Relaxed point defects in AlZn2NO2 (Pca21)

Each is one defect in a periodic cell, named by the atoms that it adds and removes. Nearby atoms may have rearranged, and its site needn't be the most stable one. Unless it was free, the lattice is the bulk crystal's, which may come from another functional.

One O vacancy (Al16N16O31Zn32, charge +2), relaxed in r2SCAN:
95
Lattice="-10.9948 0 0 -5.4974 9.5998 0 -5.4974 0 -10.2444" pbc="T T T"
Al -11.475 0.725 -10.218
Al -5.969 0.728 -10.207
Zn -8.634 2.257 -10.241
Zn -16.909 7.341 -10.227
Zn -11.424 7.353 -10.243
Al -19.713 8.853 -10.206
Al -14.216 8.86 -10.207
O -16.109 2.279 -9.718
O -10.612 2.277 -9.673
O -13.344 3.98 -9.699
O -7.825 3.985 -9.744
O -16.079 5.607 -9.725
O -10.6 5.595 -9.679
O -18.865 7.313 -9.688
O -13.36 7.322 -9.7
N -13.203 0.68 -9.516
N -7.706 0.684 -9.513
N -15.954 8.915 -9.509
N -10.454 8.904 -9.507
Zn -13.666 3.947 -7.82
Zn -7.727 3.961 -7.778
Zn -10.332 5.953 -7.838
Al -13.276 0.726 -7.652
Zn -10.415 1.989 -7.748
Zn -16.118 2.251 -7.676
Zn -16.044 5.657 -7.748
Zn -18.795 7.353 -7.651
Zn -13.333 7.359 -7.673
Al -7.753 0.724 -7.643
Al -16.021 8.821 -7.64
Al -10.522 8.898 -7.636
O -8.607 2.289 -7.15
O -16.858 3.991 -7.154
O -14.129 2.254 -7.124
O -14.126 5.629 -7.132
O -8.625 5.58 -7.134
O -16.875 7.314 -7.124
O -11.39 7.355 -7.122
N -11.543 0.679 -6.951
N -19.78 8.904 -6.957
N -14.29 8.922 -6.958
N -6.037 0.695 -6.944
Zn -5.959 3.964 -5.172
Al -11.467 0.724 -5.071
Al -5.964 0.738 -5.07
Zn -14.179 2.241 -5.063
Zn -8.625 2.255 -5.083
Zn -14.218 5.648 -5.144
Zn -8.684 5.627 -5.143
Zn -16.907 7.333 -5.063
Zn -11.424 7.354 -5.068
Al -14.214 8.862 -5.081
Al -8.716 8.858 -5.079
Zn -11.464 3.942 -4.702
O -10.591 2.259 -4.599
O -5.121 2.277 -4.575
O -13.364 3.979 -4.593
O -7.838 3.977 -4.585
O -16.093 5.608 -4.585
O -10.59 5.613 -4.63
O -13.363 7.326 -4.583
O -7.865 7.323 -4.585
N -13.199 0.683 -4.397
N -7.7 0.676 -4.395
N -15.948 8.911 -4.395
N -10.448 8.914 -4.395
Zn -13.343 3.96 -2.568
Zn -7.765 3.958 -2.612
Zn -5.044 5.628 -2.614
Zn -10.502 5.678 -2.599
Al -7.772 0.727 -2.524
Al -2.28 0.725 -2.524
Zn -10.553 2.218 -2.491
Zn -5.096 2.256 -2.537
Zn -7.826 7.349 -2.543
Zn -13.332 7.35 -2.539
Al -16.019 8.854 -2.522
Al -10.52 8.867 -2.523
O -11.397 3.984 -2.128
O -8.618 2.271 -2.022
O -3.139 2.26 -2.021
O -5.892 3.98 -2.003
O -14.154 5.627 -2.035
O -8.632 5.611 -2.044
O -11.379 7.329 -2.023
O -5.877 7.318 -2.016
N -11.542 0.672 -1.832
N -6.039 0.685 -1.834
N -14.287 8.912 -1.83
N -8.788 8.908 -1.831
Zn -11.443 3.968 -0.113
Zn -14.194 5.631 -0.077
Zn -8.703 5.651 -0.084
Zn -8.661 2.23 -0.001
Zn -5.97 3.955 -0.049

One interstitial Zn atom (Al16N16O32Zn33, charge +1, atomic moments summing to 0.6 μB), relaxed in r2SCAN:
97
Lattice="-10.9948 0 0 -5.4974 9.5998 0 -5.4974 0 -10.2444" pbc="T T T"
Al -11.46 0.721 -10.213
Al -5.968 0.75 -10.194
Zn -8.689 2.249 -10.23
Zn -16.916 7.33 -10.201
Zn -11.402 7.357 -10.23
Al -19.712 8.844 -10.21
Al -14.212 8.879 -10.201
O -16.104 2.331 -9.712
O -10.638 2.27 -9.706
O -7.917 3.987 -9.7
O -16.071 5.546 -9.67
O -10.635 5.617 -9.704
O -18.867 7.31 -9.7
O -13.349 7.357 -9.692
O -13.424 3.98 -9.642
N -13.191 0.655 -9.517
N -7.704 0.699 -9.512
N -15.949 8.904 -9.512
N -10.449 8.928 -9.512
Zn -15.252 3.922 -8.764
Zn -10.532 2.254 -7.663
Zn -7.753 3.955 -7.733
Zn -10.458 5.645 -7.736
Zn -13.321 7.338 -7.654
Zn -18.876 7.363 -7.663
Al -13.268 0.74 -7.65
Al -7.796 0.711 -7.644
Zn -13.078 3.986 -7.551
Al -10.531 8.82 -7.645
Al -16.036 8.911 -7.641
Zn -16.106 5.84 -7.547
Zn -16.103 2.086 -7.432
O -14.123 2.297 -7.157
O -16.792 3.972 -7.212
O -14.169 5.59 -7.175
O -8.589 2.264 -7.143
O -11.251 3.988 -7.092
O -8.584 5.613 -7.145
O -11.372 7.292 -7.146
O -16.95 7.442 -7.089
N -11.541 0.727 -6.954
N -19.801 8.942 -6.95
N -14.309 8.897 -6.958
N -6.092 0.577 -6.914
Zn -5.95 3.96 -5.166
Zn -14.21 5.646 -5.161
Zn -8.693 5.632 -5.172
Al -11.463 0.745 -5.081
Zn -8.65 2.246 -5.103
Zn -14.147 2.251 -5.063
Zn -11.403 3.971 -5.106
Zn -11.409 7.333 -5.099
Al -14.224 8.854 -5.085
Al -8.723 8.865 -5.076
Al -5.985 0.687 -5.044
Zn -16.932 7.372 -5.029
O -5.122 2.248 -4.614
O -10.594 2.263 -4.576
O -13.329 3.986 -4.646
O -7.827 3.971 -4.619
O -16.102 5.624 -4.613
O -10.567 5.636 -4.584
O -13.362 7.325 -4.584
O -7.876 7.334 -4.575
N -13.197 0.68 -4.39
N -7.715 0.667 -4.395
N -15.948 8.93 -4.384
N -10.45 8.894 -4.372
Zn -13.319 3.969 -2.672
Zn -7.769 3.965 -2.651
Zn -10.576 2.244 -2.552
Zn -5.041 5.631 -2.617
Zn -10.518 5.655 -2.623
Al -7.771 0.712 -2.539
Al -2.272 0.74 -2.517
Zn -5.089 2.254 -2.538
Zn -13.325 7.336 -2.537
Zn -7.825 7.362 -2.548
Al -16.021 8.872 -2.515
Al -10.518 8.852 -2.505
O -8.614 2.265 -2.059
O -11.41 3.986 -2.125
O -8.63 5.616 -2.061
O -3.133 2.277 -2.032
O -5.905 3.978 -2.019
O -14.149 5.612 -2.04
O -11.372 7.319 -1.986
O -5.876 7.331 -2.025
N -11.534 0.695 -1.816
N -6.041 0.679 -1.838
N -14.286 8.908 -1.831
N -8.783 8.921 -1.824
Zn -11.665 4.006 -0.231
Zn -8.585 2.159 -0.095
Zn -14.259 5.644 -0.068
Zn -8.646 5.735 -0.138
Zn -5.976 3.963 -0.046

O in place of one Al atom (Al15N16O33Zn32, charge +3), loosely relaxed in r2SCAN:
96
Lattice="-10.9948 0 0 -5.4974 9.5998 0 -5.4974 0 -10.2444" pbc="T T T"
Al -5.965 0.764 -10.211
Zn -14.054 2.266 -10.212
Zn -8.677 2.312 -10.22
Zn -11.47 7.371 -10.199
O -11.637 0.362 -10.013
O -16.011 2.249 -9.715
O -13.324 3.978 -9.677
O -7.775 4.002 -9.689
O -16.066 5.653 -9.659
O -10.624 5.679 -9.698
O -18.863 7.292 -9.685
O -13.48 7.41 -9.699
O -10.475 2.503 -9.603
N -12.932 0.525 -9.493
N -7.724 0.716 -9.524
N -10.428 8.946 -9.515
N -16.25 9.033 -9.474
Zn -16.071 2.26 -7.661
Zn -10.573 2.287 -7.696
Zn -13.249 3.976 -7.697
Zn -7.774 3.955 -7.717
Zn -16.012 5.618 -7.674
Zn -10.538 5.604 -7.724
Zn -13.331 7.33 -7.657
Al -7.78 0.756 -7.646
Zn -18.844 7.284 -7.616
Al -10.523 8.861 -7.637
Al -13.227 0.705 -7.517
Al -16.088 8.867 -7.483
O -14.098 2.237 -7.22
O -11.383 7.327 -7.164
O -8.616 2.269 -7.098
O -16.882 3.971 -7.147
O -11.394 3.982 -7.087
O -14.131 5.62 -7.134
O -8.661 5.589 -7.126
O -16.891 7.316 -7.117
N -6.044 0.683 -6.982
N -19.771 8.892 -6.964
N -14.308 8.914 -6.99
N -11.511 0.735 -6.894
Zn -5.966 3.992 -5.174
Zn -14.214 5.612 -5.16
Zn -8.717 5.632 -5.152
Al -5.944 0.758 -5.122
Zn -14.145 2.286 -5.111
Zn -8.661 2.326 -5.099
Zn -11.453 3.972 -5.129
Zn -11.43 7.295 -5.141
Al -14.222 8.822 -5.1
Al -8.686 8.854 -5.087
Al -11.445 0.781 -5.013
Zn -16.917 7.321 -5.043
O -5.098 2.29 -4.635
O -13.338 3.983 -4.567
O -7.834 3.998 -4.551
O -16.085 5.622 -4.561
O -10.593 5.633 -4.556
O -13.36 7.325 -4.584
O -10.58 2.29 -4.518
O -7.866 7.331 -4.548
N -10.458 8.892 -4.472
N -13.208 0.698 -4.406
N -7.7 0.697 -4.423
N -15.94 8.922 -4.391
Al -7.927 0.752 -2.562
Zn -5.065 2.317 -2.587
Zn -13.281 3.987 -2.592
Zn -7.781 3.993 -2.584
Zn -10.519 5.603 -2.599
Zn -5.055 5.636 -2.584
Zn -13.357 7.31 -2.56
Al -10.523 8.766 -2.615
Al -2.306 0.771 -2.531
Zn -10.614 2.29 -2.484
Zn -7.856 7.34 -2.504
Al -16.068 8.859 -2.514
N -6.092 0.674 -2.353
O -8.635 2.276 -1.973
O -3.157 2.29 -2.023
O -11.41 4 -1.973
O -5.908 3.977 -2.014
O -14.167 5.624 -1.997
O -8.658 5.628 -1.981
O -11.398 7.323 -1.995
O -5.915 7.339 -1.993
N -11.567 0.688 -1.834
N -14.306 8.899 -1.837
N -8.856 8.948 -1.842
Zn -11.4 3.96 -0.004
Zn -5.95 3.982 -0.043
Zn -8.692 5.627 -0.015
Zn -3.259 5.566 -0.031
Zn -11.507 7.196 -0.018
Al -14.256 8.731 -0.006
Al -8.748 8.957 0

Zn in place of one O atom (Al16N16O31Zn33, charge +2), relaxed in r2SCAN:
96
Lattice="-10.9948 0 0 -5.4974 9.5998 0 -5.4974 0 -10.2444" pbc="T T T"
Al -11.473 0.728 -10.214
Al -5.982 0.718 -10.199
Zn -8.686 2.229 -10.19
Zn -14.128 2.253 -10.201
Zn -16.907 7.349 -10.224
Al -19.714 8.862 -10.214
Al -14.224 8.851 -10.216
O -10.588 5.637 -9.859
O -7.855 3.983 -9.772
O -16.086 5.6 -9.776
O -16.106 2.27 -9.749
O -10.637 2.279 -9.679
O -13.314 3.985 -9.702
O -18.857 7.327 -9.701
O -13.367 7.316 -9.711
N -13.201 0.675 -9.517
N -7.713 0.672 -9.518
N -15.954 8.914 -9.527
N -10.456 8.897 -9.522
Zn -10.292 6.02 -8.047
Zn -13.26 3.942 -7.757
Zn -7.764 3.958 -7.784
Zn -15.994 5.626 -7.781
Al -13.269 0.738 -7.651
Al -7.783 0.737 -7.652
Zn -10.594 2.25 -7.67
Zn -16.074 2.272 -7.682
Zn -13.341 7.345 -7.675
Zn -18.762 7.384 -7.659
Al -16.01 8.861 -7.657
Al -10.523 8.91 -7.652
O -14.112 2.286 -7.154
O -8.655 2.29 -7.165
O -16.89 3.995 -7.197
O -14.105 5.589 -7.153
O -8.633 5.622 -7.178
O -16.841 7.312 -7.163
O -11.368 7.35 -7.153
N -11.532 0.694 -6.956
N -6.044 0.714 -6.972
N -19.782 8.917 -6.966
N -14.283 8.914 -6.965
Zn -11.212 4.473 -6.441
Zn -5.959 3.945 -5.216
Zn -14.228 5.628 -5.172
Zn -8.673 5.621 -5.18
Al -11.467 0.703 -5.079
Al -5.975 0.731 -5.099
Zn -14.175 2.234 -5.109
Zn -8.636 2.242 -5.11
Zn -16.905 7.315 -5.112
Zn -11.427 7.349 -5.098
Al -14.215 8.85 -5.096
Al -8.719 8.857 -5.095
O -10.666 5.475 -4.76
O -5.122 2.26 -4.596
O -7.848 3.972 -4.619
O -16.107 5.591 -4.62
O -13.356 7.308 -4.604
O -7.881 7.309 -4.606
O -10.566 2.193 -4.509
O -13.429 3.968 -4.496
N -13.204 0.679 -4.396
N -7.703 0.668 -4.402
N -15.952 8.882 -4.417
N -10.457 8.898 -4.413
Zn -11.562 3.766 -4.163
Zn -5.066 5.634 -2.65
Zn -5.114 2.229 -2.564
Zn -7.751 3.951 -2.648
Zn -7.842 7.334 -2.562
Zn -13.345 7.369 -2.569
Al -7.769 0.719 -2.53
Al -2.29 0.703 -2.522
Zn -13.513 3.939 -2.456
Zn -10.505 5.683 -2.523
Al -16.03 8.833 -2.549
Al -10.526 8.857 -2.536
Zn -10.483 2.126 -2.381
O -11.428 3.961 -2.14
O -5.881 3.968 -2.057
O -8.644 5.587 -2.059
O -14.174 5.665 -2.059
O -11.395 7.318 -2.053
O -5.903 7.312 -2.061
O -3.169 2.21 -1.987
O -8.581 2.274 -2.003
N -11.558 0.633 -1.824
N -6.042 0.666 -1.84
N -14.304 8.916 -1.841
N -8.8 8.883 -1.844
Zn -11.464 3.949 -0.064
Zn -5.954 3.952 -0.098
Zn -8.683 5.625 -0.063
Zn -14.161 5.66 -0.11
Zn -5.955 7.386 -0.058

Zn in place of one O atom (Al16N16O31Zn33, charge +3, atomic moments summing to 0.7 μB), relaxed in r2SCAN:
96
Lattice="-10.9948 0 0 -5.4974 9.5998 0 -5.4974 0 -10.2444" pbc="T T T"
Al -11.467 0.721 -10.209
Al -5.97 0.699 -10.201
Zn -8.646 2.243 -10.234
Zn -16.9 7.338 -10.221
Al -19.71 8.842 -10.213
Al -14.211 8.858 -10.222
O -13.348 3.976 -9.768
O -7.814 3.982 -9.781
O -10.582 5.598 -9.791
O -16.101 2.259 -9.749
O -10.609 2.272 -9.666
O -16.064 5.589 -9.747
O -18.851 7.303 -9.713
O -13.363 7.31 -9.716
N -13.198 0.664 -9.517
N -7.705 0.675 -9.519
N -15.943 8.905 -9.523
N -10.45 8.878 -9.505
Zn -13.517 3.864 -7.893
Zn -10.313 5.805 -7.937
Zn -7.713 3.954 -7.801
Zn -16.008 5.624 -7.77
Al -13.267 0.706 -7.655
Al -7.754 0.729 -7.655
Zn -10.46 2.076 -7.708
Zn -16.099 2.223 -7.696
Zn -18.777 7.344 -7.671
Zn -13.353 7.4 -7.726
Al -16.012 8.832 -7.657
Al -10.512 8.852 -7.64
O -8.601 2.292 -7.163
O -16.834 3.976 -7.184
O -8.598 5.585 -7.17
O -16.833 7.288 -7.155
O -14.132 2.238 -7.144
O -13.989 5.586 -7.062
O -11.39 7.265 -7.109
N -11.532 0.675 -6.954
N -6.029 0.665 -6.959
N -19.771 8.884 -6.965
N -14.285 8.923 -6.964
Zn -12.076 5.165 -6.274
Zn -6.007 3.938 -5.208
Zn -8.73 5.629 -5.194
Al -11.45 0.682 -5.077
Al -5.947 0.758 -5.087
Zn -8.594 2.234 -5.11
Zn -14.145 2.26 -5.1
Zn -16.943 7.322 -5.103
Al -14.211 8.857 -5.093
Al -8.698 8.865 -5.092
Zn -14.358 5.681 -5.024
Zn -11.422 7.473 -5.009
O -13.278 4.044 -4.661
O -10.72 5.583 -4.737
O -5.096 2.296 -4.598
O -7.885 3.987 -4.613
O -16.188 5.584 -4.574
O -13.355 7.309 -4.598
O -7.896 7.306 -4.599
O -10.511 2.137 -4.533
N -13.184 0.693 -4.408
N -7.678 0.658 -4.403
N -15.945 8.857 -4.409
N -10.415 8.96 -4.383
Zn -11.362 3.77 -4.329
Zn -5.094 2.245 -2.556
Zn -7.765 3.954 -2.644
Zn -5.091 5.616 -2.592
Zn -10.516 5.706 -2.558
Zn -7.832 7.346 -2.56
Al -7.751 0.717 -2.531
Al -2.272 0.716 -2.534
Zn -13.384 3.948 -2.546
Zn -13.337 7.362 -2.536
Al -16.023 8.824 -2.536
Al -10.507 8.885 -2.513
Zn -10.487 2.116 -2.414
O -11.385 3.958 -2.199
O -14.164 5.628 -2.094
O -8.653 5.603 -2.087
O -8.583 2.264 -2.024
O -3.133 2.251 -2.034
O -5.903 3.956 -2.028
O -11.384 7.34 -2.046
O -5.895 7.305 -2.03
N -11.548 0.63 -1.824
N -6.029 0.687 -1.826
N -14.292 8.915 -1.841
N -8.781 8.902 -1.841
Zn -11.432 3.944 -0.108
Zn -5.957 3.929 -0.074
Zn -14.17 5.634 -0.119
Zn -8.693 5.645 -0.118
Zn -8.645 2.206 -0.007
Zn -5.926 7.352 -0.022

Al in place of one N atom (Al17N15O32Zn32, charge +3, atomic moments summing to 0.5 μB), loosely relaxed in r2SCAN:
96
Lattice="-10.9948 0 0 -5.4974 9.5998 0 -5.4974 0 -10.2444" pbc="T T T"
Al -11.451 0.764 -10.235
Al -5.949 0.767 -10.209
Zn -14.142 2.295 -10.235
Zn -8.657 2.279 -10.217
Zn -11.482 3.943 -10.234
Zn -11.373 7.346 -10.179
O -18.867 7.337 -9.845
O -13.337 7.347 -9.763
O -16.087 2.286 -9.705
O -10.601 2.266 -9.68
O -13.36 4.001 -9.684
O -7.827 3.981 -9.693
O -16.09 5.644 -9.664
O -10.584 5.62 -9.728
N -15.93 8.922 -9.599
N -13.182 0.69 -9.531
N -7.684 0.695 -9.542
N -10.408 8.934 -9.524
Zn -19.097 7.167 -7.975
Al -15.899 8.832 -7.79
Al -13.291 0.825 -7.712
Al -7.758 0.751 -7.671
Zn -16.102 2.292 -7.674
Zn -7.801 3.928 -7.732
Zn -13.292 3.996 -7.723
Zn -16.035 5.609 -7.703
Zn -10.59 5.564 -7.743
Zn -13.295 7.328 -7.698
Al -10.519 8.868 -7.653
Zn -10.627 2.171 -7.648
O -11.339 7.329 -7.163
O -16.945 7.424 -7.233
O -8.664 2.246 -7.15
O -14.129 2.276 -7.131
O -11.411 3.915 -7.146
O -16.918 3.992 -7.129
O -8.694 5.576 -7.149
O -14.159 5.65 -7.143
N -6.012 0.685 -6.97
N -14.27 8.917 -6.991
N -19.631 8.873 -6.916
Al -17.886 8.42 -6.138
Zn -5.993 3.925 -5.17
Zn -11.433 4.023 -5.18
Zn -14.159 5.613 -5.173
Zn -8.715 5.652 -5.184
Al -6.024 0.761 -5.095
Zn -14.2 2.338 -5.098
Zn -8.653 2.314 -5.115
Zn -11.47 7.323 -5.116
Al -14.218 8.877 -5.12
Al -11.464 0.841 -4.919
Al -8.891 8.963 -4.942
O -7.73 7.469 -4.791
O -10.602 2.319 -4.564
O -5.128 2.254 -4.58
O -13.295 3.98 -4.585
O -7.854 4.032 -4.58
O -10.568 5.666 -4.589
O -13.409 7.345 -4.593
O -15.988 5.43 -4.456
N -13.238 0.721 -4.414
N -7.754 0.714 -4.428
N -16.002 8.916 -4.437
N -10.572 8.914 -4.379
Zn -16.701 7.119 -4.3
Al -7.772 0.777 -2.556
Zn -13.212 3.964 -2.616
Zn -7.777 3.979 -2.609
Zn -10.524 5.649 -2.614
Al -2.289 0.785 -2.502
Zn -10.543 2.322 -2.471
Zn -5.077 2.254 -2.54
Zn -13.321 7.357 -2.547
Al -16.001 8.929 -2.481
Al -10.575 8.872 -2.504
Zn -4.926 5.449 -2.428
Zn -7.84 7.335 -2.352
O -5.84 7.315 -2.135
O -8.616 2.292 -2.016
O -3.13 2.305 -2.03
O -5.934 3.923 -1.958
O -11.36 4.013 -1.995
O -14.059 5.62 -2.029
O -8.638 5.631 -2.032
O -11.379 7.329 -2.028
N -11.539 0.72 -1.856
N -8.797 8.94 -1.895
N -14.275 8.951 -1.884
N -6.055 0.702 -1.845
Zn -14.204 5.572 -0.084
Zn -11.446 3.993 -0.024
Zn -8.726 5.629 -0.039
Zn -11.389 7.323 -0.018
Al -14.198 8.897 -0.032
Al -8.684 8.892 -0.009
